Relaxed structures from a DFT study of Si on B's site in BN (F-43m)

They can include metastable forms and reference structures, such as a clean host or a free molecule. Learned potentials proposed many of the starting structures, and made any amorphous part.

A periodic cell (B127N128Si, charge +1), relaxed in HSE06:
256
Lattice="-7.1926 7.1926 7.1926 7.1926 -7.1926 7.1926 7.1926 7.1926 -7.1926" pbc="T T T"
B 7.189 5.355 -5.355
B 5.355 7.189 -5.355
N 4.493 4.494 -4.493
N 8.092 4.48 -4.48
N 6.291 6.292 -4.49
N 4.48 8.093 -4.48
B 3.595 3.595 -3.595
B 7.191 3.586 -3.585
B 5.388 5.389 -3.587
B 3.585 7.191 -3.585
N 4.497 2.698 -2.698
N 8.09 2.693 -2.693
N 2.697 4.498 -2.698
N 6.293 4.494 -2.694
N 4.493 6.293 -2.694
N 2.693 8.09 -2.693
B 3.607 1.801 -1.801
B 7.192 1.796 -1.796
B 10.779 1.804 -1.804
B 1.801 3.607 -1.801
B 5.395 3.596 -1.795
B 8.988 3.596 -1.797
B 3.596 5.396 -1.795
B 7.191 5.394 -1.795
B 1.796 7.192 -1.796
B 5.394 7.192 -1.795
B 3.596 8.988 -1.797
B 1.804 10.779 -1.804
N 0.969 0.969 -0.969
N 4.497 0.899 -0.899
N 8.091 0.898 -0.898
N 11.683 0.901 -0.901
N 2.713 2.713 -0.9
N 6.293 2.697 -0.898
N 9.887 2.699 -0.9
N 0.899 4.497 -0.899
N 4.499 4.499 -0.898
N 8.09 4.496 -0.899
N 2.696 6.294 -0.898
N 6.294 6.294 -0.898
N 0.898 8.091 -0.898
N 4.496 8.091 -0.899
N 2.699 9.887 -0.9
N 0.901 11.683 -0.901
Si 0 0 0
B 3.607 0 0
B 7.192 0 0
B 10.778 0 0
B 1.837 1.838 0.004
B 5.398 1.799 0.001
B 8.987 1.799 -0.001
B 0 3.607 0
B 3.607 3.607 0.002
B 7.192 3.596 0
B 1.799 5.398 0.001
B 5.396 5.397 0.001
B 0 7.193 0
B 3.596 7.193 0
B 1.799 8.988 -0.001
B 0 10.778 0
N 4.497 -0.899 0.9
N 8.091 -0.898 0.899
N 11.683 -0.901 0.901
N 2.702 0.901 0.901
N 6.294 0.898 0.899
N 9.888 0.899 0.9
N 0.901 2.702 0.901
N 4.498 2.699 0.9
N 8.091 2.697 0.898
N -0.9 4.497 0.9
N 2.699 4.498 0.9
N 6.294 4.496 0.899
N 0.898 6.294 0.899
N 4.496 6.295 0.899
N -0.899 8.091 0.899
N 2.696 8.092 0.898
N 0.899 9.888 0.9
N -0.901 11.683 0.901
N 0.969 -0.969 0.969
N -0.969 0.969 0.969
B 3.607 -1.801 1.802
B 7.192 -1.796 1.796
B 10.779 -1.804 1.804
B 1.837 0.003 1.838
B 5.398 0.001 1.799
B 8.987 -0.001 1.799
B 0.003 1.838 1.838
B 3.606 1.804 1.804
B 7.193 1.796 1.796
B 10.778 1.801 1.802
B -1.802 3.607 1.802
B 1.804 3.606 1.804
B 5.397 3.596 1.797
B 8.989 3.596 1.796
B 0.001 5.398 1.799
B 3.596 5.397 1.797
B 7.193 5.394 1.795
B -1.796 7.192 1.796
B 1.796 7.193 1.796
B 5.393 7.194 1.795
B -0.001 8.988 1.799
B 3.596 8.99 1.796
B -1.804 10.779 1.804
B 1.801 10.778 1.802
N 4.497 -2.698 2.698
N 8.09 -2.693 2.694
N 2.712 -0.9 2.713
N 6.293 -0.898 2.697
N 9.887 -0.9 2.699
N 0.901 0.901 2.703
N 4.498 0.9 2.699
N 8.091 0.898 2.697
N -0.9 2.713 2.713
N 2.699 2.699 2.699
N 6.295 2.693 2.694
N 9.887 2.698 2.698
N -2.698 4.498 2.698
N 0.9 4.498 2.699
N 4.495 4.495 2.695
N 8.092 4.494 2.695
N -0.898 6.294 2.697
N 2.693 6.295 2.694
N 6.293 6.293 2.696
N -2.694 8.09 2.694
N 0.898 8.092 2.697
N 4.493 8.092 2.695
N -0.9 9.887 2.699
N 2.697 9.888 2.698
B 3.595 -3.595 3.595
B 7.191 -3.585 3.586
B 1.801 -1.801 3.608
B 5.395 -1.795 3.597
B 8.988 -1.797 3.597
B 0 0 3.607
B 3.607 0.002 3.607
B 7.192 0 3.597
B -1.802 1.801 3.608
B 1.804 1.804 3.606
B 5.397 1.797 3.597
B 8.989 1.795 3.597
B -3.595 3.595 3.595
B 0.001 3.607 3.607
B 3.597 3.598 3.598
B 7.194 3.586 3.586
B -1.796 5.396 3.597
B 1.797 5.397 3.597
B 5.391 5.391 3.585
B -3.586 7.191 3.586
B 0 7.193 3.597
B 3.585 7.194 3.586
B -1.797 8.988 3.597
B 1.795 8.99 3.597
N 4.493 -4.494 4.494
N 8.092 -4.48 4.48
N 2.697 -2.698 4.498
N 6.293 -2.694 4.494
N 0.899 -0.899 4.497
N 4.499 -0.898 4.5
N 8.09 -0.899 4.496
N -0.9 0.899 4.497
N 2.699 0.9 4.498
N 6.294 0.899 4.496
N -2.698 2.698 4.498
N 0.9 2.699 4.498
N 4.495 2.695 4.495
N 8.092 2.694 4.494
N -4.494 4.494 4.494
N -0.898 4.499 4.499
N 2.695 4.495 4.495
N 6.292 4.48 4.48
N -2.695 6.293 4.494
N 0.899 6.295 4.496
N 4.48 6.293 4.48
N -4.48 8.093 4.48
N -0.899 8.091 4.496
N 2.694 8.092 4.494
B 7.189 -5.355 5.355
B 5.388 -3.587 5.389
B 3.596 -1.795 5.396
B 7.191 -1.795 5.394
B 1.799 0.001 5.398
B 5.396 0.001 5.397
B 0.001 1.799 5.398
B 3.596 1.797 5.398
B 7.193 1.795 5.394
B -1.796 3.596 5.396
B 1.797 3.596 5.398
B 5.391 3.585 5.391
B -3.587 5.389 5.389
B 0 5.397 5.397
B 3.585 5.391 5.391
B 7.196 5.355 5.355
B -5.355 7.189 5.355
B -1.795 7.192 5.394
B 1.795 7.194 5.394
B 5.355 7.196 5.355
N 6.223 6.224 6.224
N 6.291 -4.49 6.292
N 4.493 -2.694 6.293
N 2.696 -0.898 6.294
N 6.294 -0.899 6.294
N 0.898 0.898 6.294
N 4.496 0.899 6.295
N -0.898 2.697 6.294
N 2.693 2.693 6.295
N 6.293 2.696 6.294
N -2.695 4.494 6.293
N 0.899 4.496 6.295
N 4.48 4.48 6.293
N -4.491 6.292 6.292
N -0.899 6.294 6.294
N 2.695 6.293 6.294
B 5.355 -5.355 7.19
B 3.585 -3.586 7.191
B 1.796 -1.796 7.192
B 5.394 -1.795 7.192
B 0 0 7.193
B 3.596 0 7.193
B -1.796 1.796 7.192
B 1.796 1.796 7.193
B 5.393 1.795 7.194
B -3.586 3.586 7.191
B 0 3.596 7.193
B 3.585 3.586 7.194
B -5.355 5.355 7.19
B -1.795 5.394 7.192
B 1.795 5.394 7.194
B 5.355 5.355 7.196
N 4.48 -4.48 8.093
N 2.693 -2.693 8.091
N 0.898 -0.898 8.091
N 4.496 -0.899 8.091
N -0.899 0.898 8.091
N 2.696 0.898 8.092
N -2.694 2.693 8.091
N 0.898 2.697 8.092
N 4.493 2.694 8.093
N -4.48 4.48 8.093
N -0.899 4.496 8.091
N 2.694 4.494 8.093
B 3.596 -1.797 8.988
B 1.799 -0.001 8.988
B -0.001 1.799 8.988
B 3.596 1.795 8.99
B -1.797 3.596 8.988
B 1.795 3.596 8.99
N 2.699 -0.9 9.887
N 0.899 0.899 9.888
N -0.9 2.699 9.887
N 2.697 2.698 9.888
B 1.804 -1.804 10.78
B 0 0 10.778
B -1.804 1.804 10.78
B 1.801 1.801 10.778
N 0.901 -0.901 11.683
N -0.901 0.901 11.683

A periodic cell (B127N128Si, charge -1), relaxed in HSE06:
256
Lattice="-7.1926 7.1926 7.1926 7.1926 -7.1926 7.1926 7.1926 7.1926 -7.1926" pbc="T T T"
N 8.087 6.29 -6.288
B 7.19 5.393 -5.393
B 5.396 7.194 -5.396
N 4.495 4.498 -4.496
N 8.085 4.495 -4.494
N 6.291 6.294 -4.495
N 4.497 8.094 -4.496
B 7.189 3.598 -3.597
B 10.733 3.607 -3.561
B 5.391 5.394 -3.598
B 8.981 5.403 -3.588
N 4.494 2.697 -2.697
N 8.087 2.7 -2.699
N 6.29 4.495 -2.698
N 9.861 4.502 -2.673
N 4.493 6.291 -2.7
N 8.082 6.298 -2.692
N 6.291 8.091 -2.699
B 3.597 1.794 -1.792
B 7.192 1.806 -1.805
B 10.793 1.802 -1.798
B 5.39 3.596 -1.8
B 8.982 3.606 -1.789
B 3.588 5.386 -1.802
B 7.189 5.394 -1.798
B 5.392 7.185 -1.805
B 3.592 8.987 -1.804
N 0.906 0.878 -0.877
N 4.501 0.897 -0.897
N 8.098 0.913 -0.912
N 11.693 0.9 -0.9
N 2.717 2.692 -0.879
N 6.292 2.699 -0.901
N 9.891 2.702 -0.9
N 0.905 4.49 -0.89
N 4.494 4.493 -0.899
N 8.082 4.496 -0.892
N 2.695 6.289 -0.901
N 6.29 6.289 -0.901
N 4.494 8.081 -0.909
N 2.687 9.889 -0.909
B 0.005 -0.005 0.006
B 3.596 0.001 0.003
B 7.204 0.023 -0.019
B 10.798 0.006 -0.005
B 1.805 1.792 0.004
B 5.397 1.799 0.001
B 8.997 1.807 -0.005
B 0.003 3.595 -0.003
B 3.6 3.588 0.005
B 7.19 3.598 0.001
B 1.796 5.384 -0.002
B 5.391 5.39 -0.002
B 3.592 7.184 -0.004
B 7.192 7.184 -0.002
B 1.789 8.986 -0.004
B 5.395 8.971 -0.018
B 3.576 10.79 -0.018
B 1.79 12.586 -0.002
N 4.494 -0.899 0.899
N 8.133 -0.857 0.856
N 11.69 -0.897 0.897
N -0.899 0.898 0.902
N 2.7 0.896 0.906
N 6.299 0.904 0.892
N 9.902 0.912 0.894
N 0.901 2.695 0.903
N 4.502 2.695 0.905
N 8.093 2.7 0.897
N -0.899 4.496 0.902
N 2.7 4.492 0.902
N 6.291 4.494 0.9
N 0.896 6.291 0.899
N 4.493 6.288 0.897
N 8.087 6.289 0.905
N -0.902 8.095 0.902
N 2.688 8.083 0.897
N 6.295 8.075 0.893
N 0.894 9.887 0.897
N 4.459 9.854 0.851
N -0.901 11.686 0.9
N 2.68 11.69 0.893
B 7.259 -1.731 1.738
B 3.536 -1.76 1.809
B 10.79 -1.795 1.797
B 1.788 0.01 1.807
B 5.397 0.003 1.804
B 9.008 0.018 1.789
B -0.001 1.8 1.798
B 3.601 1.791 1.806
B 7.196 1.8 1.797
B 10.796 1.806 1.794
B -1.796 3.599 1.795
B 1.8 3.592 1.797
B 5.396 3.592 1.799
B 8.992 3.598 1.797
B -0.002 5.393 1.795
B 3.595 5.388 1.797
B 7.191 5.392 1.799
B 1.791 7.185 1.795
B 5.393 7.182 1.797
B -0.006 8.99 1.797
B 3.579 8.974 1.799
B 1.787 10.788 1.797
N 6.335 -0.88 2.65
N 4.325 -2.639 2.747
N 2.665 -0.873 2.705
N 9.894 -0.892 2.693
N 0.889 0.907 2.699
N 4.497 0.898 2.702
N 8.098 0.904 2.693
N -0.901 2.699 2.697
N 2.698 2.697 2.698
N 6.296 2.697 2.697
N 9.892 2.699 2.696
N -2.695 4.494 2.697
N 0.899 4.495 2.696
N 4.497 4.493 2.696
N 8.091 4.493 2.697
N -0.9 6.294 2.696
N 2.695 6.289 2.695
N 6.293 6.287 2.699
N -2.698 8.093 2.698
N 0.895 8.09 2.695
N 4.489 8.077 2.699
N -0.902 9.892 2.696
N 2.682 9.883 2.699
B 6.916 -3.337 3.349
B 5.653 -2.074 3.349
B 10.78 -3.596 3.598
B 8.989 -1.803 3.594
B -0.003 0.002 3.596
B 3.601 -0.003 3.635
B 7.188 -0.001 3.594
B 10.789 0 3.593
B -1.798 1.799 3.593
B 1.794 1.803 3.6
B 5.394 1.79 3.598
B 8.991 1.798 3.593
B 0 3.597 3.593
B 3.6 3.592 3.593
B 7.191 3.593 3.594
B -1.797 5.395 3.593
B 1.8 5.392 3.591
B 5.395 5.391 3.595
B -3.592 7.189 3.6
B -0.003 7.195 3.591
B 3.593 7.185 3.595
B 7.2 7.183 3.605
B 5.405 8.935 3.632
B -1.803 8.995 3.593
B 1.79 8.988 3.595
N 4.498 -4.493 4.495
N 9.887 -2.701 4.493
N 8.088 -0.902 4.495
N 2.675 0.922 4.502
N 6.289 0.897 4.493
N 9.888 0.898 4.493
N -2.698 2.697 4.493
N 0.895 2.703 4.492
N 4.495 2.696 4.496
N 8.089 2.695 4.492
N -0.897 4.497 4.492
N 2.704 4.495 4.487
N 6.293 4.493 4.494
N 9.889 4.493 4.494
N -2.692 6.29 4.492
N 0.903 6.298 4.487
N 4.498 6.289 4.494
N 8.096 6.284 4.5
N -4.473 8.07 4.502
N -0.9 8.099 4.487
N 2.698 8.093 4.492
N 6.3 8.063 4.52
N 6.297 -2.693 4.575
N 4.426 -0.827 4.56
B 7.232 -5.387 5.391
B 5.401 -3.59 5.411
B 8.98 -3.632 5.386
B 3.604 -1.759 5.391
B 7.19 -1.801 5.413
B 1.795 0.007 5.401
B 5.358 -0.011 5.386
B 8.985 -0.006 5.391
B 0.001 1.796 5.389
B 3.591 1.799 5.401
B 7.184 1.791 5.39
B -1.798 3.597 5.387
B 1.81 3.598 5.382
B 5.393 3.593 5.393
B 8.983 3.594 5.388
B -3.599 5.396 5.389
B 0.008 5.402 5.38
B 3.604 5.394 5.388
B 7.192 5.391 5.395
B -5.388 7.19 5.401
B -1.797 7.205 5.382
B 1.804 7.199 5.387
B 5.403 7.184 5.404
N 6.299 -4.5 6.301
N 4.49 -2.691 6.301
N 2.676 -0.892 6.315
N 6.288 -0.893 6.302
N 0.892 0.902 6.297
N 4.489 0.92 6.314
N 8.087 0.897 6.292
N -0.897 2.696 6.284
N 2.695 2.703 6.295
N 6.291 2.697 6.293
N -2.699 4.498 6.284
N 0.925 4.502 6.265
N 4.497 4.495 6.292
N 8.087 4.492 6.291
N -4.493 6.287 6.297
N -0.893 6.32 6.265
N 2.711 6.3 6.28
N 6.294 6.284 6.3
B 0.036 3.602 7.143
B -1.793 5.431 7.143
B 5.404 -5.391 7.19
B 3.599 -3.586 7.19
B 1.793 -1.793 7.198
B 5.392 -1.795 7.19
B 3.59 0.007 7.197
B 7.182 -0.002 7.191
B 1.799 1.798 7.195
B 5.386 1.802 7.197
B 3.597 3.599 7.193
B 7.187 3.594 7.19
B 1.821 5.406 7.174
B 5.396 5.392 7.193
N -0.811 4.584 7.961
N 4.499 -4.491 8.091
N 2.696 -2.697 8.094
N 4.493 -0.897 8.095
N 2.694 0.902 8.099
N 0.899 2.697 8.092
N 4.493 2.704 8.098
N 2.702 4.501 8.085
B 3.598 -1.799 8.99
B 1.807 -0.01 9
B 5.39 0.002 8.99
B 0.038 1.738 9.002
B 3.589 1.803 8.998
B 1.801 3.599 8.997
B 5.39 3.599 8.992
Si -1.718 3.677 9.077
N 0.918 4.537 9.842
N 2.704 -0.908 9.892
N 0.924 0.868 9.897
N -0.842 2.528 9.94
N 2.696 2.699 9.895
B 3.597 -3.596 10.786
B 1.799 -1.801 10.789
B 1.795 1.804 10.828
N 0.971 2.628 11.753

A periodic cell (B127N128Si, charge +1), relaxed in DD-r2SCAN (22.4% exact exchange):
256
Lattice="-7.1836 7.1836 7.1836 7.1836 -7.1836 7.1836 7.1836 7.1836 -7.1836" pbc="T T T"
B 7.18 5.348 -5.348
B 5.348 7.18 -5.348
N 4.487 4.488 -4.488
N 8.082 4.475 -4.475
N 6.283 6.284 -4.484
N 4.474 8.082 -4.475
B 3.59 3.59 -3.59
B 7.181 3.581 -3.581
B 5.381 5.382 -3.582
B 3.581 7.182 -3.581
N 4.491 2.694 -2.694
N 8.08 2.69 -2.69
N 2.694 4.492 -2.694
N 6.284 4.488 -2.691
N 4.487 6.285 -2.691
N 2.69 8.08 -2.69
B 3.602 1.799 -1.799
B 7.182 1.794 -1.794
B 10.765 1.802 -1.802
B 1.799 3.603 -1.799
B 5.388 3.592 -1.793
B 8.976 3.592 -1.795
B 3.591 5.389 -1.793
B 7.182 5.387 -1.792
B 1.793 7.183 -1.794
B 5.386 7.183 -1.792
B 3.591 8.977 -1.795
B 1.801 10.766 -1.802
N 0.965 0.966 -0.966
N 4.491 0.898 -0.898
N 8.08 0.897 -0.897
N 11.668 0.9 -0.9
N 2.708 2.709 -0.898
N 6.285 2.693 -0.897
N 9.874 2.696 -0.899
N 0.898 4.491 -0.898
N 4.493 4.493 -0.896
N 8.08 4.49 -0.898
N 2.693 6.286 -0.897
N 6.286 6.286 -0.897
N 0.897 8.081 -0.897
N 4.49 8.081 -0.898
N 2.695 9.875 -0.899
N 0.9 11.668 -0.9
Si -0.001 0 0
B 3.602 0 0
B 7.183 0 0
B 10.764 0 0
B 1.835 1.835 0.003
B 5.391 1.797 0.001
B 8.976 1.797 -0.001
B -0.001 3.603 0
B 3.602 3.602 0.002
B 7.183 3.592 0
B 1.796 5.391 0.001
B 5.389 5.39 0.001
B -0.001 7.184 0
B 3.591 7.184 0
B 1.796 8.976 -0.001
B -0.001 10.765 0
N 4.491 -0.898 0.898
N 8.08 -0.897 0.897
N 11.668 -0.9 0.9
N 2.698 0.9 0.9
N 6.286 0.897 0.897
N 9.875 0.898 0.898
N 0.9 2.699 0.9
N 4.492 2.696 0.899
N 8.081 2.693 0.897
N -0.899 4.491 0.898
N 2.695 4.493 0.899
N 6.286 4.49 0.898
N 0.897 6.286 0.897
N 4.49 6.287 0.898
N -0.898 8.081 0.897
N 2.693 8.082 0.897
N 0.898 9.876 0.898
N -0.901 11.668 0.9
N 0.965 -0.966 0.966
N -0.966 0.966 0.966
B 3.602 -1.799 1.799
B 7.182 -1.794 1.794
B 10.765 -1.802 1.802
B 1.835 0.003 1.836
B 5.391 0.001 1.797
B 8.976 -0.001 1.797
B 0.003 1.835 1.836
B 3.601 1.802 1.802
B 7.184 1.794 1.794
B 10.764 1.799 1.799
B -1.8 3.603 1.799
B 1.801 3.602 1.802
B 5.39 3.592 1.795
B 8.978 3.592 1.793
B 0 5.391 1.797
B 3.591 5.391 1.795
B 7.184 5.387 1.793
B -1.794 7.183 1.794
B 1.793 7.184 1.794
B 5.386 7.185 1.793
B -0.002 8.976 1.797
B 3.591 8.978 1.793
B -1.803 10.766 1.802
B 1.799 10.764 1.799
N 4.491 -2.694 2.694
N 8.08 -2.69 2.69
N 2.708 -0.899 2.709
N 6.285 -0.897 2.694
N 9.874 -0.899 2.696
N 0.9 0.9 2.699
N 4.492 0.899 2.696
N 8.081 0.897 2.694
N -0.899 2.709 2.709
N 2.695 2.696 2.696
N 6.287 2.69 2.69
N 9.875 2.694 2.694
N -2.695 4.492 2.694
N 0.898 4.493 2.696
N 4.489 4.489 2.692
N 8.082 4.488 2.691
N -0.897 6.286 2.694
N 2.69 6.287 2.69
N 6.285 6.286 2.692
N -2.691 8.08 2.69
N 0.896 8.082 2.694
N 4.487 8.083 2.691
N -0.899 9.875 2.696
N 2.694 9.875 2.694
B 3.59 -3.59 3.591
B 7.181 -3.581 3.581
B 1.799 -1.799 3.603
B 5.388 -1.793 3.592
B 8.976 -1.795 3.592
B -0.001 0 3.603
B 3.602 0.002 3.603
B 7.183 0 3.592
B -1.8 1.799 3.603
B 1.801 1.802 3.602
B 5.39 1.795 3.592
B 8.978 1.793 3.592
B -3.591 3.59 3.591
B 0.001 3.602 3.603
B 3.593 3.593 3.593
B 7.185 3.581 3.581
B -1.794 5.389 3.592
B 1.794 5.391 3.592
B 5.384 5.385 3.581
B -3.582 7.182 3.581
B -0.001 7.184 3.592
B 3.581 7.185 3.581
B -1.795 8.977 3.592
B 1.792 8.978 3.592
N 4.487 -4.488 4.488
N 8.082 -4.475 4.475
N 2.694 -2.694 4.492
N 6.284 -2.691 4.488
N 0.898 -0.898 4.492
N 4.493 -0.897 4.494
N 8.08 -0.898 4.49
N -0.899 0.898 4.492
N 2.695 0.899 4.493
N 6.286 0.898 4.49
N -2.695 2.694 4.492
N 0.898 2.696 4.493
N 4.489 2.692 4.49
N 8.082 2.691 4.488
N -4.488 4.488 4.488
N -0.897 4.493 4.494
N 2.691 4.489 4.49
N 6.285 4.475 4.475
N -2.692 6.285 4.488
N 0.897 6.287 4.49
N 4.474 6.285 4.475
N -4.475 8.082 4.475
N -0.899 8.081 4.49
N 2.69 8.083 4.488
B 7.18 -5.348 5.348
B 7.186 5.348 5.348
B -5.349 7.18 5.348
B 5.348 7.187 5.348
B 5.381 -3.582 5.382
B 3.591 -1.793 5.389
B 7.182 -1.793 5.387
B 1.796 0.001 5.391
B 5.389 0.001 5.39
B 0 1.797 5.391
B 3.591 1.795 5.391
B 7.184 1.793 5.387
B -1.794 3.592 5.389
B 1.794 3.592 5.391
B 5.384 3.581 5.385
B -3.583 5.382 5.382
B 0 5.39 5.39
B 3.58 5.385 5.385
B -1.793 7.183 5.387
B 1.792 7.185 5.387
N 6.217 6.218 6.218
N 6.283 -4.485 6.284
N 4.487 -2.691 6.285
N 2.693 -0.897 6.286
N 6.286 -0.897 6.286
N 0.897 0.897 6.286
N 4.49 0.898 6.287
N -0.897 2.693 6.286
N 2.69 2.69 6.287
N 6.285 2.692 6.286
N -2.692 4.488 6.285
N 0.897 4.49 6.287
N 4.474 4.475 6.285
N -4.485 6.284 6.284
N -0.898 6.286 6.286
N 2.692 6.286 6.286
B 5.348 -5.348 7.181
B 3.581 -3.581 7.182
B 1.793 -1.794 7.183
B 5.386 -1.793 7.183
B -0.001 0 7.184
B 3.591 0 7.184
B -1.794 1.794 7.183
B 1.793 1.794 7.184
B 5.386 1.793 7.185
B -3.582 3.581 7.182
B -0.001 3.592 7.184
B 3.581 3.581 7.185
B -5.349 5.348 7.181
B 5.348 5.348 7.187
B -1.793 5.387 7.183
B 1.792 5.387 7.185
N 4.474 -4.475 8.082
N 2.69 -2.69 8.08
N 0.897 -0.897 8.081
N 4.49 -0.898 8.081
N -0.898 0.897 8.081
N 2.693 0.897 8.082
N -2.691 2.69 8.08
N 0.896 2.693 8.082
N 4.487 2.691 8.083
N -4.475 4.475 8.082
N -0.899 4.49 8.081
N 2.69 4.488 8.083
B 3.591 -1.795 8.977
B 1.796 -0.001 8.976
B -0.002 1.797 8.976
B 3.591 1.793 8.978
B -1.795 3.592 8.977
B 1.792 3.592 8.978
N 2.695 -0.899 9.875
N 0.898 0.898 9.876
N -0.899 2.696 9.875
N 2.694 2.694 9.876
B 1.801 -1.802 10.766
B -0.001 0 10.765
B -1.803 1.802 10.766
B 1.799 1.799 10.764
N 0.9 -0.9 11.668
N -0.901 0.9 11.668
